Relaxed structures: GaP/AlP on Al0.5Ga0.5P(001)

Each layer is strained to the substrate's lattice, and an alloy is one quasirandom cell.

A superlattice of the two layers (6 Al, 6 Ga and 12 P atoms), relaxed in r2SCAN:
24
Lattice="3.853 0 0 0 3.853 0 0 0 32.6942" pbc="T T T"
Ga 0 0 0.669
P 1.927 0 2.026
Ga 1.927 1.927 3.383
P 0 1.927 4.74
Ga 0 0 6.096
P 1.927 0 7.452
Ga 1.927 1.927 8.809
P 0 1.927 10.165
Ga 0 0 11.522
P 1.927 0 12.878
Ga 1.927 1.927 14.236
P 0 1.927 15.599
Al 0 0 16.96
P 1.927 0 18.326
Al 1.927 1.927 19.694
P 0 1.927 21.062
Al 0 0 22.43
P 1.927 0 23.798
Al 1.927 1.927 25.166
P 0 1.927 26.534
Al 0 0 27.902
P 1.927 0 29.27
Al 1.927 1.927 30.638
P 0 1.927 31.999
